Relaxed surfaces of TcGa2Sc3 (P-3m1)

Miller indices refer to the conventional cell with roughly a = 4.7 Å, c = 5.7 Å. A slab's termination, or an adsorbate's site, needn't be the most stable one. Unless it was free, the lattice is the bulk crystal's, which may come from another functional.

A (10-12) slab (10 Ga, 15 Sc and 5 Tc atoms), relaxed in r2SCAN:
30
Lattice="4.6462 0 0 0 9.8989 0 0 0 24.6173" pbc="T T F"
Sc 0 5.023 7.497
Sc 0 8.243 7.546
Ga 2.323 9.738 7.538
Sc 0 1.688 7.631
Ga 2.323 3.5 7.745
Tc 2.323 6.676 7.889
Ga 0 6.553 9.763
Sc 2.323 1.682 9.911
Tc 0 3.344 9.889
Sc 2.323 5.048 10.014
Sc 2.323 8.295 10.001
Ga 0 0.148 10.093
Ga 2.323 3.254 12.129
Tc 2.323 0.085 12.309
Sc 0 1.744 12.321
Sc 0 5.035 12.309
Sc 0 8.326 12.297
Ga 2.323 6.816 12.488
Ga 0 0.023 14.525
Sc 2.323 1.774 14.617
Sc 2.323 5.022 14.604
Tc 0 6.726 14.729
Sc 2.323 8.388 14.706
Ga 0 3.517 14.854
Tc 2.323 3.393 16.728
Ga 2.323 6.569 16.872
Sc 0 8.382 16.986
Ga 2.323 0.332 17.079
Sc 0 1.827 17.071
Sc 0 5.047 17.12

A (11-20) slab (10 Ga, 15 Sc and 5 Tc atoms), relaxed in r2SCAN:
30
Lattice="5.7643 0 0 0 8.0474 0 0 0 24.1924" pbc="T T F"
Sc 2.882 0 7.403
Sc 1.03 2.68 7.373
Sc 4.734 5.367 7.373
Ga 4.04 2.574 7.471
Ga 1.724 5.473 7.471
Tc 0 0 7.747
Ga 1.689 1.367 9.715
Tc 0 4.024 9.696
Sc 2.882 4.024 9.735
Ga 4.075 6.681 9.715
Sc 4.729 1.307 9.823
Sc 1.035 6.74 9.823
Tc 0 0 12.096
Sc 2.882 0 12.096
Sc 1.007 2.667 12.096
Ga 4.017 2.712 12.096
Ga 1.747 5.335 12.096
Sc 4.758 5.381 12.096
Sc 4.729 1.307 14.369
Sc 1.035 6.74 14.369
Ga 1.689 1.367 14.477
Tc 0 4.024 14.497
Sc 2.882 4.024 14.457
Ga 4.075 6.681 14.477
Tc 0 0 16.445
Ga 4.04 2.574 16.721
Ga 1.724 5.473 16.721
Sc 2.882 0 16.789
Sc 1.03 2.68 16.819
Sc 4.734 5.367 16.819

A (10-10) slab (8 Ga, 12 Sc and 4 Tc atoms), relaxed in r2SCAN:
24
Lattice="4.6462 0 0 0 5.7643 0 0 0 29.6536" pbc="T T F"
Sc 0 0.888 7.423
Ga 0 3.902 7.618
Sc 2.323 2.851 8.68
Tc 2.323 0.012 8.827
Ga 0 1.798 10.035
Sc 0 4.841 10.171
Sc 2.323 1.031 11.457
Ga 2.323 4.044 11.467
Tc 0 0.012 12.842
Sc 0 2.892 12.82
Ga 2.323 1.721 14.137
Sc 2.323 4.75 14.159
Sc 0 1.014 15.495
Ga 0 4.043 15.517
Sc 2.323 2.872 16.834
Tc 2.323 5.753 16.812
Ga 0 1.72 18.186
Sc 0 4.733 18.197
Sc 2.323 0.924 19.482
Ga 2.323 3.966 19.619
Tc 0 5.752 20.827
Sc 0 2.913 20.974
Ga 2.323 1.862 22.035
Sc 2.323 4.876 22.23

A (21-30) slab (14 Ga, 21 Sc and 7 Tc atoms), relaxed in r2SCAN:
42
Lattice="5.7643 0 0 0 12.2927 0 0 0 25.0388" pbc="T T F"
Ga 3.833 11.263 7.634
Sc 0.829 11.675 7.577
Sc 2.754 8.768 7.885
Tc 5.526 8.864 8.245
Sc 4.706 6.178 8.293
Ga 1.701 6.232 8.473
Sc 1.055 3.437 8.83
Ga 4.076 3.457 9.038
Sc 2.956 0.929 9.434
Tc 0.096 0.88 9.622
Ga 1.802 10.634 9.945
Sc 4.798 10.548 10.101
Ga 4.007 7.889 10.353
Sc 0.968 7.979 10.495
Tc 0.001 5.238 10.829
Sc 2.89 5.257 10.951
Ga 1.769 2.642 11.421
Sc 4.812 2.634 11.561
Sc 1.052 0.014 12.095
Ga 4.045 0.033 12.074
Tc 0 9.659 12.519
Sc 2.882 9.659 12.519
Sc 4.712 7.01 12.944
Ga 1.719 6.992 12.965
Sc 0.952 4.39 13.478
Ga 3.995 4.382 13.618
Sc 2.875 1.767 14.087
Tc 5.763 1.786 14.21
Sc 4.796 11.338 14.544
Ga 1.757 11.428 14.686
Sc 0.967 8.769 14.938
Ga 3.962 8.683 15.094
Tc 5.669 6.145 15.416
Sc 2.809 6.095 15.605
Ga 1.688 3.567 16.001
Sc 4.71 3.588 16.209
Ga 4.064 0.793 16.566
Sc 1.058 0.847 16.746
Tc 0.238 10.453 16.794
Sc 3.01 10.549 17.154
Ga 1.931 8.054 17.405
Sc 4.936 7.642 17.462

A (11-24) slab (18 Ga, 27 Sc and 9 Tc atoms), relaxed in r2SCAN:
54
Lattice="8.0474 0 0 0 10.935 0 0 0 25.4242" pbc="T T F"
Ga 2.371 6.028 7.506
Sc 1.334 9.165 7.458
Sc 7.818 1.291 7.892
Ga 6.754 9.644 7.994
Tc 0.085 7.077 8.119
Sc 6.866 4.562 8.192
Sc 5.204 7.404 8.503
Ga 5.369 2.245 8.808
Sc 4.139 10.537 8.997
Sc 2.658 2.794 9.088
Tc 4.074 5.126 9.193
Ga 2.666 7.862 9.468
Ga 1.5 0.268 9.786
Sc 1.283 5.482 9.991
Tc 8.046 2.957 10.109
Sc 0.003 8.552 10.298
Ga 6.642 6.055 10.486
Sc 6.736 0.521 10.651
Sc 5.443 3.613 11.162
Ga 5.359 9.076 11.192
Tc 4.043 1.088 11.35
Ga 2.744 3.858 11.638
Sc 4.025 6.54 11.563
Sc 2.685 9.59 11.859
Sc 1.343 1.57 12.249
Ga 1.353 7.206 12.437
Sc 0 4.558 12.712
Tc 0 10.025 12.712
Ga 6.695 1.909 12.987
Sc 6.704 7.546 13.175
Sc 5.363 10.461 13.565
Ga 5.304 5.257 13.786
Sc 4.023 2.575 13.862
Tc 4.004 8.028 14.074
Ga 2.688 0.04 14.232
Sc 2.604 5.503 14.262
Sc 1.312 8.595 14.774
Ga 1.405 3.061 14.938
Sc 8.044 0.564 15.126
Tc 0.001 6.159 15.316
Sc 6.765 3.634 15.433
Ga 6.547 8.848 15.638
Ga 5.382 1.254 15.956
Tc 3.974 3.99 16.231
Sc 5.39 6.322 16.336
Sc 3.908 9.514 16.427
Ga 2.678 6.87 16.616
Sc 2.844 1.712 16.922
Sc 1.182 4.554 17.233
Tc 7.962 2.039 17.305
Ga 1.294 10.406 17.43
Sc 0.23 7.825 17.533
Ga 5.676 3.087 17.918
Sc 6.713 10.885 17.966

A (21-32) slab (16 Ga, 24 Sc and 8 Tc atoms), relaxed in r2SCAN:
48
Lattice="7.4036 0 0 -1.5721 10.8214 0 0 0 24.5134" pbc="T T F"
Sc 4.877 1.41 7.514
Sc 2.259 4.785 7.539
Ga 0.076 3.014 7.691
Sc -0.802 8.399 7.697
Ga 1.316 10.295 7.755
Tc 4.146 6.666 7.907
Ga 4.17 9.573 8.344
Sc 5.149 4.288 8.783
Sc 0.583 0.546 8.851
Ga -0.084 6.001 8.945
Tc 2.877 2.467 8.955
Sc 2.097 7.791 8.958
Ga 3.086 5.359 10.138
Ga 5.75 1.992 10.199
Sc 5.042 7.325 10.197
Tc -0.094 9.077 10.217
Sc 3.756 0.039 10.272
Sc 0.77 3.645 10.33
Ga 1.548 1.139 11.428
Sc 3.639 3.057 11.643
Tc 5.848 4.864 11.552
Sc 0.676 6.624 11.602
Sc 5.032 10.268 11.55
Ga 2.73 8.526 11.714
Ga 5.903 7.768 12.8
Sc 6.566 2.415 12.87
Sc 0.553 9.67 12.911
Tc 4.357 0.608 12.962
Sc 3.601 6.026 12.963
Ga 1.253 4.334 13.086
Sc 2.031 1.828 14.183
Sc 6.449 5.433 14.241
Ga 4.455 3.48 14.314
Tc 1.324 7.216 14.296
Sc 3.591 8.968 14.317
Ga 7.119 0.113 14.376
Tc -0.075 3.005 15.559
Sc -0.867 8.503 15.555
Ga 1.313 10.293 15.568
Sc 5.056 1.185 15.731
Sc 2.218 4.927 15.663
Ga 4.463 6.72 16.169
Tc 4.487 9.627 16.606
Ga 2.726 2.458 16.822
Ga -0.086 5.999 16.759
Sc 2.031 7.895 16.816
Sc 0.543 0.688 16.975
Sc 5.328 4.063 17

A (01-12) slab (10 Ga, 15 Sc and 5 Tc atoms), relaxed in r2SCAN:
30
Lattice="4.6462 0 0 0 9.8989 0 0 0 25.7492" pbc="T T F"
Ga 0 6.637 7.164
Sc 2.323 4.098 7.414
Sc 0 1.704 8.255
Tc 2.323 6.402 8.277
Sc 2.323 9.09 8.694
Ga 0 4.553 8.884
Ga 2.323 1.883 9.733
Sc 0 7.219 9.818
Tc 0 0.017 10.408
Sc 2.323 4.845 10.54
Ga 2.323 7.818 11.151
Sc 0 2.689 11.263
Sc 2.323 0.521 12.128
Ga 0 5.319 12.191
Tc 2.323 3.271 12.875
Sc 0 8.221 12.875
Ga 0 1.223 13.558
Sc 2.323 6.021 13.622
Sc 0 3.853 14.486
Ga 2.323 8.623 14.598
Sc 2.323 1.698 15.209
Tc 0 6.525 15.341
Sc 0 9.222 15.931
Ga 2.323 4.659 16.016
Ga 0 1.99 16.865
Sc 2.323 7.351 17.055
Tc 2.323 0.14 17.472
Sc 0 4.838 17.494
Sc 2.323 2.444 18.336
Ga 0 9.804 18.585

A (10-13) slab (24 Ga, 36 Sc and 12 Tc atoms), relaxed in r2SCAN:
72
Lattice="4.6462 0 0 0 26.7537 0 0 0 25.3033" pbc="T T F"
Sc 0 1.335 7.647
Sc 2.323 17.923 7.922
Ga 2.323 2.99 7.956
Sc 0 4.576 7.957
Ga 0 16.6 8.181
Sc 0 7.712 8.503
Sc 2.323 21.063 8.508
Tc 2.323 6.126 8.637
Tc 0 19.442 8.593
Ga 2.323 9.18 8.839
Ga 0 22.58 8.81
Sc 2.323 24.347 9.131
Sc 0 10.953 9.193
Ga 2.323 12.669 9.543
Sc 0 14.253 9.548
Ga 0 26.016 9.532
Sc 2.323 0.824 9.717
Tc 0 2.494 9.993
Tc 2.323 15.944 10.021
Sc 2.323 4.186 10.445
Ga 0 5.724 10.449
Ga 2.323 19.062 10.426
Sc 0 17.578 10.559
Sc 2.323 7.361 10.996
Sc 0 20.744 10.975
Ga 2.323 22.445 11.285
Ga 0 9.034 11.354
Sc 2.323 10.604 11.501
Sc 0 23.985 11.511
Tc 0 12.213 11.641
Tc 2.323 25.565 11.672
Sc 2.323 13.88 12.015
Sc 0 0.464 12.092
Ga 2.323 1.987 12.114
Ga 0 15.337 12.077
Sc 0 3.731 12.644
Sc 2.323 17.097 12.66
Ga 2.323 5.491 13.226
Ga 0 18.842 13.19
Sc 2.323 20.364 13.211
Sc 0 6.948 13.289
Tc 0 22.017 13.631
Tc 2.323 8.615 13.662
Sc 0 10.224 13.802
Sc 2.323 23.597 13.792
Ga 2.323 11.795 13.949
Ga 0 25.137 14.018
Sc 2.323 0.084 14.328
Sc 0 13.468 14.307
Sc 2.323 3.25 14.744
Ga 0 1.767 14.877
Ga 2.323 15.104 14.855
Sc 0 16.643 14.858
Tc 0 4.885 15.282
Tc 2.323 18.335 15.311
Sc 0 20.005 15.586
Sc 2.323 6.576 15.755
Ga 0 8.16 15.76
Ga 2.323 21.566 15.771
Sc 2.323 9.875 16.11
Sc 0 23.236 16.173
Ga 0 11.648 16.464
Ga 2.323 25.002 16.493
Tc 2.323 1.386 16.71
Tc 0 14.702 16.667
Sc 2.323 13.117 16.8
Sc 0 26.52 16.796
Ga 2.323 4.228 17.123
Sc 2.323 16.253 17.346
Ga 0 17.838 17.347
Sc 0 2.906 17.382
Sc 2.323 19.494 17.656

A (01-11) slab (10 Ga, 15 Sc and 5 Tc atoms), relaxed in r2SCAN with the first 12 atoms held:
30
Lattice="4.6462 0 0 -2.3231 7.0297 0 0 0 29.8986" pbc="T T F"
Ga 2.323 2.437 12.308
Tc 0 4.606 12.429
Ga 2.323 6.776 12.55
Sc 0 6.972 14.049
Sc 0 2.243 14.079
Sc 2.323 4.543 14.109
Ga 0 4.74 15.607
Tc 2.323 6.909 15.728
Ga 2.323 2.049 15.85
Sc 0 2.246 17.348
Sc 2.323 4.546 17.378
Sc 0 6.846 17.408
Sc 0 2.35 7.472
Sc 2.323 4.613 7.556
Sc 0 6.99 7.56
Ga 0 0.103 9.02
Tc 2.323 2.279 9.016
Ga 0 4.508 9.172
Sc 0 2.265 10.806
Sc 2.323 4.673 10.761
Sc 0 6.95 10.792
Ga 0 0.1 18.988
Tc 2.323 2.165 19.014
Ga 0 4.244 19.152
Sc 2.323 4.58 20.349
Sc 0 2.112 20.929
Sc 0 6.781 21.003
Tc 0 4.444 22.015
Ga 2.323 2.933 22.444
Ga 2.323 5.657 22.706

A (31-40) slab (20 Ga, 30 Sc and 10 Tc atoms), relaxed in r2SCAN:
60
Lattice="5.7643 0 0 0 16.7521 0 0 0 26.4318" pbc="T T F"
Sc 0.781 16.315 7.522
Ga 3.786 15.984 7.635
Sc 2.709 13.501 8.116
Tc 5.561 13.686 8.476
Sc 0.947 3.955 8.576
Ga 3.962 3.834 8.74
Sc 4.725 10.988 8.782
Ga 1.721 11.019 8.958
Sc 2.871 1.347 9.221
Tc 0.022 1.342 9.399
Sc 1.023 8.267 9.542
Ga 4.036 8.347 9.761
Ga 1.755 15.524 9.975
Sc 4.759 15.491 10.155
Sc 2.939 5.836 10.365
Tc 0.1 5.774 10.512
Ga 3.987 12.865 10.676
Sc 0.948 12.952 10.815
Ga 1.839 3.286 11.109
Sc 4.875 3.232 11.227
Tc 5.751 10.267 11.384
Sc 2.881 10.306 11.524
Sc 1.031 0.68 11.918
Ga 4.014 0.685 11.938
Ga 1.765 7.731 12.19
Sc 4.815 7.731 12.331
Sc 2.864 14.8 12.629
Tc 5.754 14.842 12.69
Sc 1.059 5.162 13.083
Ga 4.059 5.166 13.051
Sc 4.705 12.235 13.349
Ga 1.706 12.23 13.38
Tc 0.011 2.555 13.742
Sc 2.9 2.596 13.802
Sc 0.95 9.666 14.101
Ga 3.999 9.665 14.242
Ga 1.75 16.712 14.494
Sc 4.734 16.716 14.514
Sc 2.884 7.09 14.907
Tc 0.013 7.129 15.047
Sc 0.889 14.164 15.205
Ga 3.925 14.11 15.323
Sc 4.816 4.445 15.617
Ga 1.777 4.531 15.756
Tc 5.664 11.623 15.92
Sc 2.825 11.56 16.067
Sc 1.005 1.905 16.277
Ga 4.009 1.872 16.457
Ga 1.729 9.049 16.671
Sc 4.741 9.129 16.89
Tc 5.742 16.054 17.032
Sc 2.893 16.05 17.21
Ga 4.043 6.378 17.474
Sc 1.039 6.408 17.649
Ga 1.802 13.562 17.691
Sc 4.818 13.441 17.856
Tc 0.204 3.711 17.956
Sc 3.055 3.895 18.316
Ga 1.978 1.413 18.797
Sc 4.983 1.081 18.909

A (02-21) slab (24 Ga, 36 Sc and 12 Tc atoms), relaxed in r2SCAN:
72
Lattice="4.6462 0 0 0 24.4211 0 0 0 26.2969" pbc="T T F"
Sc 0 2.312 7.516
Ga 2.323 24.273 7.466
Ga 0 11.63 7.623
Sc 2.323 4.823 8.19
Sc 0 17.008 8.239
Tc 0 0.109 8.574
Sc 2.323 19.458 8.648
Sc 0 7.205 8.679
Tc 2.323 12.265 8.653
Ga 0 14.078 8.95
Ga 2.323 2.024 9.123
Sc 2.323 9.754 9.142
Sc 0 21.928 9.191
Ga 0 4.606 9.584
Ga 2.323 16.964 9.588
Tc 2.323 6.675 10.134
Tc 0 18.938 10.142
Sc 0 11.666 10.212
Sc 2.323 23.858 10.16
Sc 2.323 14.194 10.473
Sc 0 1.864 10.681
Ga 0 8.834 10.826
Ga 2.323 21.064 10.796
Sc 2.323 4.016 11.312
Sc 0 16.247 11.266
Ga 2.323 11.633 11.554
Ga 0 23.715 11.589
Sc 0 6.252 11.838
Sc 2.323 18.504 11.896
Tc 2.323 1.33 12.319
Tc 0 13.552 12.267
Sc 2.323 8.638 12.369
Sc 0 20.82 12.379
Ga 2.323 15.561 12.888
Ga 0 3.369 12.952
Sc 0 10.834 13.134
Sc 2.323 23.008 13.163
Ga 2.323 6.052 13.345
Ga 0 18.28 13.409
Sc 0 0.782 13.928
Sc 2.323 13.021 13.918
Tc 0 8.09 13.978
Tc 2.323 20.289 14.03
Sc 0 15.337 14.401
Sc 2.323 3.168 14.459
Ga 2.323 10.126 14.708
Ga 0 22.208 14.743
Sc 0 5.404 14.985
Sc 2.323 17.594 15.031
Ga 2.323 0.586 15.471
Ga 0 12.777 15.501
Sc 2.323 7.556 15.616
Sc 0 19.647 15.824
Sc 0 9.983 16.136
Sc 2.323 22.175 16.085
Tc 0 2.745 16.163
Tc 2.323 14.903 16.155
Ga 2.323 4.814 16.713
Ga 0 16.877 16.709
Sc 2.323 11.913 17.106
Ga 0 7.396 17.174
Sc 0 24.087 17.155
Ga 2.323 19.763 17.347
Sc 2.323 2.215 17.618
Sc 0 14.383 17.649
Tc 0 21.577 17.644
Tc 2.323 9.311 17.723
Sc 0 4.597 18.106
Sc 2.323 16.833 18.058
Ga 2.323 22.211 18.674
Sc 2.323 7.108 18.781
Ga 0 9.568 18.831

A (11-23) slab (28 Ga, 42 Sc and 14 Tc atoms), relaxed in r2SCAN:
84
Lattice="9.8989 0 0 -3.3566 14.7052 0 0 0 25.3449" pbc="T T F"
Sc 1.717 11.137 7.604
Sc -1.571 11.458 7.56
Sc 5.01 11.044 7.672
Ga 3.245 13.295 8.131
Ga 4.452 4.462 8.162
Ga -0.329 5.942 8.266
Tc 0.173 13.045 8.498
Ga 6.563 13.258 8.497
Tc 6.716 5.829 8.568
Sc 1.787 0.686 8.817
Sc 4.871 7.648 8.751
Sc -1.801 8.229 8.753
Sc 5.024 0.768 8.937
Sc 8.259 0.788 9
Sc 1.586 8.108 8.968
Ga 6.454 3.089 9.457
Ga -0.096 10.37 9.585
Tc 6.616 10.32 9.666
Tc 3.475 2.809 9.8
Ga 0.268 2.865 9.777
Ga 3.509 10 9.76
Sc 1.915 5.074 9.99
Sc 8.299 5.004 10.444
Sc 1.723 12.413 10.526
Sc 4.873 12.403 10.489
Sc -1.579 12.489 10.585
Sc 5.045 5.162 10.679
Ga 6.564 7.4 10.89
Ga 3.317 0.044 11.022
Tc 3.283 7.338 11.073
Tc -3.327 14.677 11.079
Ga 0.219 7.084 11.161
Ga 3.439 14.638 11.33
Sc 1.76 2.128 11.949
Sc 5.059 2.174 11.926
Sc 8.338 2.181 11.895
Sc -1.583 9.489 11.867
Sc 1.713 9.47 11.903
Sc 4.992 9.448 11.989
Ga 3.115 4.464 12.455
Ga 6.495 11.736 12.53
Tc 0.105 4.386 12.596
Tc 3.337 11.698 12.749
Ga 6.846 4.348 12.815
Ga 0.327 11.62 12.89
Sc 1.729 6.615 13.442
Sc 8.349 6.636 13.355
Sc -1.617 13.911 13.419
Sc 1.682 13.957 13.395
Sc 5.026 6.596 13.478
Sc 5.003 13.904 13.45
Ga 0.003 1.446 14.014
Ga 3.223 9.001 14.184
Ga 3.482 1.335 14.323
Tc 6.769 1.407 14.266
Tc 0.159 8.747 14.271
Ga 6.776 8.685 14.455
Sc -1.603 10.922 14.666
Sc 5.022 3.595 14.76
Sc 1.719 3.671 14.818
Sc 8.468 3.681 14.856
Sc 5.042 11.081 14.901
Sc 1.527 11.01 15.355
Tc -0.033 13.276 15.545
Ga -0.067 6.085 15.585
Ga 3.174 13.219 15.568
Tc 6.725 5.764 15.679
Ga 3.538 5.714 15.76
Ga 6.887 12.995 15.888
Sc 8.438 0.591 16.345
Sc 1.775 0.611 16.408
Sc 1.856 7.977 16.377
Sc 5.012 0.693 16.528
Sc 5.243 7.855 16.592
Sc -1.429 8.436 16.594
Ga 6.778 2.827 16.848
Tc 3.269 3.04 16.847
Tc 6.625 10.256 16.777
Ga 3.771 10.143 17.079
Ga 0.197 2.79 17.214
Ga -1.01 11.622 17.183
Sc 1.725 4.948 17.741
Sc 8.331 5.041 17.673
Sc 5.013 4.626 17.785
